Relaxed surfaces of Y3InRu2 (Cmcm)

Miller indices refer to the conventional cell with roughly a = 5.0 Å, b = 14.8 Å, c = 7.0 Å. A slab's termination, or an adsorbate's site, needn't be the most stable one. Unless it was free, the lattice is the bulk crystal's, which may come from another functional.

A (110) slab with N added as an adsorbate (4 In, 1 N, 8 Ru and 12 Y atoms), relaxed in RPBE with the first 15 atoms held:
25
Lattice="7.0956 0 0 0 8.0129 0 0 0 24.811" pbc="T T F"
In 7.083 0.173 6.714
Y 3.669 0.139 6.776
Ru 5.49 2.331 7.677
Y 7.087 5.024 7.762
Y 3.486 4.675 7.984
Ru 1.897 7.111 8.646
Ru 5.374 7.045 8.718
Y 0.452 1.707 9.353
Y 3.942 1.37 9.763
In 5.498 3.993 10.168
Ru 1.944 4.107 10.21
Y 0.06 6.604 11.071
Y 3.608 6.294 11.24
Ru 5.492 0.779 12.101
In 1.95 0.893 12.143
Y 0.372 3.532 12.584
Y 4.037 3.169 12.968
Ru 5.498 5.69 13.602
Ru 1.828 5.754 13.555
Y 7.035 0.082 14.379
Y 3.448 7.778 14.665
Ru 1.941 2.725 14.851
N 1.727 0.998 15.41
In 3.627 4.75 15.597
Y 0.166 4.778 15.595

A (010) slab with N added as an adsorbate (2 In, 1 N, 4 Ru and 6 Y atoms), relaxed in RPBE with the first 8 atoms held:
13
Lattice="5.006 0 0 0 7.0956 0 0 0 20.5638" pbc="T T F"
In 0 5.322 6.285
Y 2.503 0.152 6.683
Y 2.503 3.395 6.683
Ru 0 1.774 6.796
Ru 2.503 5.322 8.925
Y 0 0 9.032
Y 0 3.548 9.032
Ru 2.503 1.774 9.139
Y 2.503 3.611 11.383
Y 2.503 6.925 11.353
N 0 3.735 11.482
Ru 0 5.665 11.498
In 0 1.531 11.937

A (010) slab with N added as an adsorbate (2 In, 1 N, 4 Ru and 6 Y atoms), relaxed in RPBE with the first 8 atoms held:
13
Lattice="5.006 0 0 0 7.0956 0 0 0 20.5638" pbc="T T F"
In 0 5.322 6.285
Y 2.503 0.152 6.683
Y 2.503 3.395 6.683
Ru 0 1.774 6.796
Ru 2.503 5.322 8.925
Y 0 0 9.032
Y 0 3.548 9.032
Ru 2.503 1.774 9.139
Ru 4.937 5.322 11.319
Y 2.605 3.677 11.584
Y 2.605 6.967 11.585
In 0.08 1.773 11.717
N 1.35 5.321 12.445

A (010) slab (2 In, 4 Ru and 6 Y atoms), relaxed in RPBE with the first 8 atoms held:
12
Lattice="5.006 0 0 0 7.0956 0 0 0 20.5638" pbc="T T F"
In 0 5.322 6.285
Y 2.503 0.152 6.683
Y 2.503 3.395 6.683
Ru 0 1.774 6.796
Ru 2.503 5.322 8.925
Y 0 0 9.032
Y 0 3.548 9.032
Ru 2.503 1.774 9.139
Ru 0 5.338 11.254
Y 2.503 3.714 11.397
Y 2.503 6.959 11.402
In 0 1.773 11.761

A (010) slab (4 In, 8 Ru and 12 Y atoms), relaxed in r2SCAN+rVV10:
24
Lattice="4.9217 0 0 0 6.9837 0 0 0 27.9362" pbc="T T F"
In 0 5.238 7.654
Y 2.461 0.142 7.861
Y 2.461 3.349 7.861
Ru 0 1.746 8.063
Ru 2.461 5.238 10.093
Ru 2.461 1.746 10.244
Y 0 0.005 10.256
Y 0 3.487 10.256
Y 2.461 3.56 12.545
Y 2.461 6.916 12.545
Ru 0 5.238 12.811
In 0 1.746 12.887
In 2.461 5.238 15.049
Ru 2.461 1.746 15.125
Y 0 0.068 15.391
Y 0 3.424 15.391
Y 2.461 3.497 17.68
Ru 0 5.238 17.692
Y 2.461 6.979 17.68
Ru 0 1.746 17.843
Ru 2.461 5.238 19.873
Y 0 3.634 20.075
Y 0 6.841 20.075
In 2.461 1.746 20.282

A (132) slab (10 In, 20 Ru and 30 Y atoms), relaxed in r2SCAN+rVV10:
60
Lattice="10.5082 0 0 3.5926 9.8914 0 0 0 25.4468" pbc="T T F"
Y 3.6 1.032 7.016
In 2.798 4.146 7.535
Y 7.22 2.909 7.623
Y 10.722 6.817 7.585
In 12.016 9.796 7.581
Y 7.062 7.275 7.683
Y 10.745 2.338 7.867
Y 3.685 7.356 7.895
Ru 5.24 9.586 8.032
Ru 9.186 9.327 8.09
Ru 5.308 4.987 8.212
Ru 8.855 4.959 8.245
In 4.89 2.52 9.612
In 9.032 7.318 10.097
Ru 1.935 2.331 10.202
Ru 8.845 2.43 10.182
Ru 12.232 7.426 10.158
Y 7.103 9.729 10.151
Y 14.007 9.843 10.216
Y 10.67 4.672 10.262
Ru 5.377 7.415 10.314
Y 7.016 0.13 10.366
Y 7.053 4.857 10.407
Y 3.604 5.176 10.367
In 1.833 0.055 12.579
Ru 5.197 0.008 12.744
Ru 8.787 0.01 12.667
Y 3.704 2.518 12.693
Y 7.05 2.48 12.723
Ru 8.904 4.952 12.703
Y 7.047 7.298 12.721
Y 3.593 7.426 12.723
Y 10.646 7.554 12.725
Y 10.397 2.442 12.754
Ru 5.313 4.95 12.78
In 12.268 4.906 12.868
Y 7.048 0.103 15.04
Y 7.085 4.831 15.081
Ru 12.316 7.438 15.132
Y 3.581 9.676 15.079
Y 3.431 0.289 15.184
Ru 1.658 2.63 15.245
Y 3.686 5.009 15.231
Ru 5.256 2.531 15.265
Y 10.591 5.123 15.296
Ru 5.462 7.426 15.289
In 8.661 7.534 15.35
In 9.211 2.44 15.835
Ru 5.246 0.002 17.202
Ru 12.386 9.865 17.235
Ru 1.945 5.266 17.415
Ru 8.507 5.525 17.357
Y 3.355 2.623 17.58
Y 3.5 7.496 17.552
Y 6.88 2.051 17.824
Y 10.631 7.578 17.764
In 0.795 0.814 17.911
In 5.678 5.056 17.866
Y 6.971 8.035 17.862
Y 10.501 3.929 18.431

A (001) slab (8 In, 16 Ru and 24 Y atoms), relaxed in r2SCAN+rVV10 with the first 18 atoms held:
48
Lattice="7.8724 0 0 -3.077 9.3502 0 0 0 29.1924" pbc="T T F"
In 2.45 0.806 12.888
Ru -0.734 2.349 12.888
Ru 3.923 3.882 12.888
In 0.911 5.481 12.888
Ru -2.272 7.024 12.888
Ru 2.384 8.557 12.888
Y 0 0 14.634
Y 4.878 1.605 14.559
Y -1.539 4.675 14.634
Y 3.34 6.28 14.559
Y 1.456 3.07 14.709
Y -0.083 7.745 14.709
Ru 2.411 0.793 16.38
Ru 7.068 2.326 16.38
In 3.884 3.869 16.38
Ru 0.873 5.469 16.38
Ru 5.529 7.001 16.38
In 2.346 8.544 16.38
Y 1.666 2.739 7.832
Y 0.127 7.411 7.833
Y 6.208 4.255 7.957
Y 4.666 8.932 7.963
In 4.736 1.176 8.18
In 3.203 5.84 8.184
Ru 2.295 0.564 9.317
Ru 7.127 2.135 9.344
Ru 0.759 5.24 9.319
Ru 5.589 6.808 9.344
Y 1.588 3.125 11.038
Y 0.049 7.8 11.035
Y 4.869 1.629 11.171
Y 6.265 4.67 11.213
Y 3.329 6.312 11.172
Y 4.727 9.347 11.217
Y 1.442 3.18 18.018
Y -1.49 4.693 17.99
Y 3.215 6.208 18.034
Y 0.141 0.075 18.212
Y 4.614 1.544 18.205
Y 0.049 7.643 18.441
Ru 2.675 8.511 19.452
Ru 5.419 6.788 19.593
Ru -0.712 2.527 19.713
Ru 4.023 3.831 19.761
In 1.822 2.758 20.912
In 6.327 4.692 21.089
Y 3.395 6.247 21.156
Y 5.66 1.251 21.264

A (100) slab (10 In, 20 Ru and 30 Y atoms), relaxed in r2SCAN+rVV10:
60
Lattice="6.9837 0 0 0 14.9558 0 0 0 25.1435" pbc="T T F"
In 1.746 2.693 7.527
Y 0.045 5.363 7.48
Y 3.447 5.363 7.48
Y 3.537 9.593 7.48
Y 6.939 9.593 7.48
In 5.238 12.262 7.527
Y 0 0 7.767
Y 3.492 0 7.767
Ru 5.238 2.633 7.965
Ru 1.746 12.323 7.965
Ru 5.238 7.411 8.062
Ru 1.746 7.545 8.062
In 5.238 4.918 9.954
In 1.746 10.038 9.954
Ru 1.746 0.029 10.083
Y 3.551 2.408 10.098
Y 6.924 2.408 10.098
Ru 1.746 4.963 10.07
Ru 5.238 9.993 10.07
Y 0.059 12.548 10.098
Y 3.432 12.548 10.098
Ru 5.238 14.926 10.083
Y 0 7.478 10.264
Y 3.492 7.478 10.264
Y 0 0 12.572
Y 3.492 0 12.572
In 1.746 2.544 12.572
Ru 5.238 2.5 12.572
Y 0.038 5.065 12.572
Y 3.453 5.065 12.572
Ru 1.746 7.478 12.572
Ru 5.238 7.478 12.572
Y 3.53 9.891 12.572
Y 6.945 9.891 12.572
In 5.238 12.412 12.572
Ru 1.746 12.456 12.572
Y 0 7.478 14.88
Y 3.492 7.478 14.88
Y 3.551 2.408 15.045
Y 6.924 2.408 15.045
Y 0.059 12.548 15.045
Y 3.432 12.548 15.045
Ru 1.746 0.029 15.06
Ru 1.746 4.963 15.074
Ru 5.238 9.993 15.074
Ru 5.238 14.926 15.06
In 5.238 4.918 15.19
In 1.746 10.038 15.19
Ru 5.238 7.411 17.082
Ru 1.746 7.545 17.082
Ru 5.238 2.633 17.179
Ru 1.746 12.323 17.179
Y 0 0 17.376
Y 3.492 0 17.376
In 1.746 2.693 17.616
In 5.238 12.262 17.616
Y 0.045 5.363 17.663
Y 3.447 5.363 17.663
Y 3.537 9.593 17.663
Y 6.939 9.593 17.663
